Relaxed crystal structures

Sm2AlGe2 (Immm), relaxed in r2SCAN:
{"group": "Immm", "cell": {"a": 4.166, "b": 5.997, "c": 8.973}, "sites": [["Sm", "4j", 0.5, 0, 0.2889], ["Al", "2a", 0, 0, 0], ["Ge", "4h", 0, 0.2176, 0.5]]}

Sm3GeC (Pm-3m), relaxed in r2SCAN:
{"group": "Pm-3m", "cell": {"a": 4.942}, "sites": [["Sm", "3c", 0, 0.5, 0.5], ["Ge", "1a", 0, 0, 0], ["C", "1b", 0.5, 0.5, 0.5]]}

Sm3GaN (Pm-3m), relaxed in r2SCAN:
{"group": "Pm-3m", "cell": {"a": 4.874}, "sites": [["Sm", "3c", 0, 0.5, 0.5], ["Ga", "1a", 0, 0, 0], ["N", "1b", 0.5, 0.5, 0.5]]}

Sm2ThAlC (P4/mmm), relaxed in r2SCAN:
{"group": "P4/mmm", "cell": {"a": 5.032, "c": 5.022}, "sites": [["Sm", "2e", 0, 0.5, 0.5], ["Th", "1c", 0.5, 0.5, 0], ["Al", "1a", 0, 0, 0], ["C", "1d", 0.5, 0.5, 0.5]]}

Sm2ThAlC (P42/mmc), relaxed in r2SCAN:
{"group": "P4_2/mmc", "cell": {"a": 5.03, "c": 10.055}, "sites": [["Sm", "2d", 0, 0.5, 0.5], ["Sm", "2e", 0, 0, 0.25], ["Th", "2c", 0, 0.5, 0], ["Al", "2f", 0.5, 0.5, 0.25], ["C", "2a", 0, 0, 0]]}
